Relaxed point defects in Hg2Ge2AsP3 (C2)

Each is one defect in a periodic cell, named by the atoms that it adds and removes. Nearby atoms may have rearranged, and its site needn't be the most stable one. Unless it was free, the lattice is the bulk crystal's, which may come from another functional.

One interstitial H atom (As6Ge12HHg12P18, charge +1), relaxed in HSE06:
49
Lattice="3.5441 -8.6583 5.1522 3.5441 8.6583 5.1522 -5.3326 0 10.3082" pbc="T T T"
P 1.226 -1.528 3.736
P 1.221 4.309 3.773
Hg -0.676 -0.016 4.504
Hg 1.617 -2.918 5.86
Hg 1.614 2.869 5.864
P -0.294 1.363 6.62
Ge 4.146 -0.091 7.141
Ge 4.16 5.702 7.12
Ge 4.05 -5.755 7.21
P 2.25 -1.317 7.726
P 2.252 4.482 7.72
P 2.233 -7.085 7.777
Ge 0.363 -0.099 8.334
Ge 0.344 -5.855 8.363
Ge 0.362 5.695 8.359
P -1.33 -1.655 8.83
P -1.438 4.273 8.843
P 4.78 1.349 8.882
Hg -3.377 -0.3 9.018
Hg 2.872 2.877 9.586
Hg 2.875 -2.805 9.67
As 0.937 -4.503 10.3
As 0.919 1.224 10.294
As 0.909 7.005 10.326
Hg -1.013 2.864 10.911
Hg 5.185 0.017 11.016
Hg -1.032 -2.935 11.066
H -3.532 0.615 11.114
P 3.27 4.2 11.734
P 3.269 -1.484 11.799
P -2.943 1.523 12.028
Ge 1.487 5.611 12.23
Ge 1.49 -5.833 12.25
Ge 1.469 -0.066 12.28
P -0.446 -7.017 12.806
P -0.426 -1.295 12.894
P -0.443 4.431 12.86
Ge -2.339 -5.86 13.547
Ge -2.315 5.687 13.502
Ge -2.299 -0.117 13.633
P 2.088 1.398 14.011
Hg 0.219 -2.863 14.783
Hg 0.199 2.932 14.789
As -1.736 -4.516 15.483
As -1.73 1.264 15.525
As -1.734 7.036 15.455
Hg 2.463 -0.012 16.076
P 0.588 -1.518 16.924
P 0.584 4.244 16.947

One interstitial H atom (As6Ge12HHg12P18, atomic moments summing to 0.5 μB), relaxed in HSE06:
49
Lattice="3.5441 -8.6583 5.1522 3.5441 8.6583 5.1522 -5.3326 0 10.3082" pbc="T T T"
P 1.153 -1.541 3.722
Hg -0.711 0.029 4.458
As 3.419 -4.434 5.112
As 3.488 1.158 5.163
Hg 1.568 2.88 5.793
Hg 1.47 -2.849 5.86
P -0.328 1.361 6.611
Ge 3.979 -5.745 7.074
Ge 4.091 -0.086 7.145
Ge 4.088 5.674 7.134
P 2.156 -7.03 7.75
P 2.193 4.443 7.721
P 2.194 -1.32 7.752
Ge 0.304 -0.1 8.337
Ge 0.337 5.719 8.334
Ge 0.257 -5.861 8.362
P -1.457 4.292 8.797
P 4.679 -4.369 8.862
P -1.47 -1.516 8.897
P 4.764 1.365 8.877
Hg 2.874 2.887 9.618
Hg 2.815 -2.839 9.694
Hg -3.286 0.092 9.651
As 0.866 -4.541 10.309
As 0.962 1.124 10.331
As 0.873 7.012 10.326
Hg -0.561 3.123 10.788
Hg -1.078 -2.9 11.024
Hg 5.237 0.013 11.005
P 3.284 -1.469 11.774
P 3.166 4.248 11.779
H -2.239 2.092 11.923
P -3.301 1.149 11.961
Ge 1.433 -5.87 12.254
Ge 1.412 5.702 12.306
Ge 1.458 -0.142 12.354
P -0.468 -7.056 12.903
P -0.489 4.46 12.911
P -0.346 -1.457 12.967
Ge -2.374 -5.825 13.49
Ge -2.275 -0.267 13.54
Ge -2.397 5.693 13.528
P 2.023 1.378 14.046
Hg 0.07 2.84 14.809
Hg 0.198 -2.963 14.925
As -1.724 7.005 15.467
Hg 2.471 0.016 16.16
P 0.531 4.254 16.885
P 0.566 -1.497 16.954

One interstitial H atom (As6Ge12HHg12P18, charge -1), relaxed in HSE06:
49
Lattice="3.5441 -8.6583 5.1522 3.5441 8.6583 5.1522 -5.3326 0 10.3082" pbc="T T T"
P 1.209 -1.503 3.687
Hg -0.71 0.041 4.42
Hg 1.627 -2.874 5.8
Hg 1.594 2.9 5.767
P -0.294 -4.313 6.624
P -0.31 1.396 6.575
Ge 4.091 -5.865 7.095
Ge 4.111 -0.08 7.1
Ge 4.097 5.707 7.093
P 2.201 -7.085 7.662
P 2.208 -1.282 7.7
P 2.213 4.469 7.689
Ge 0.338 -5.83 8.277
Ge 0.347 -0.036 8.33
Ge 0.344 5.73 8.325
P -1.419 -1.47 8.75
P 4.756 1.401 8.825
P -1.463 4.3 8.799
P 4.513 -4.377 8.871
Hg -3.327 -0.01 9.563
Hg 2.627 -2.842 9.651
Hg 2.95 3.011 9.66
As 0.757 -4.552 10.298
As 0.993 1.271 10.27
As 1.011 6.94 10.315
Hg -1.043 2.812 10.793
Hg -1.089 -2.708 10.917
Hg 5.161 -0.034 10.923
P 3.217 -1.49 11.733
P -3.026 1.329 11.707
P -2.926 -4.319 11.786
Ge 1.444 -5.842 12.231
Ge 1.455 -0.037 12.267
Ge 1.242 5.546 12.378
P -0.445 -7.078 12.841
P -0.432 -1.268 12.891
P -1.029 3.914 13.071
H -2.12 3.06 13.421
Ge -2.317 -5.842 13.478
Ge -2.353 -0.065 13.477
Ge -2.517 5.617 13.539
P 2.151 1.367 14.021
Hg 0.199 -2.84 14.804
Hg 0.365 2.882 14.921
As -1.745 -4.532 15.443
As -1.765 6.99 15.402
As -1.752 1.248 15.454
Hg 2.618 -0.104 16.117
P 0.592 -1.511 16.945
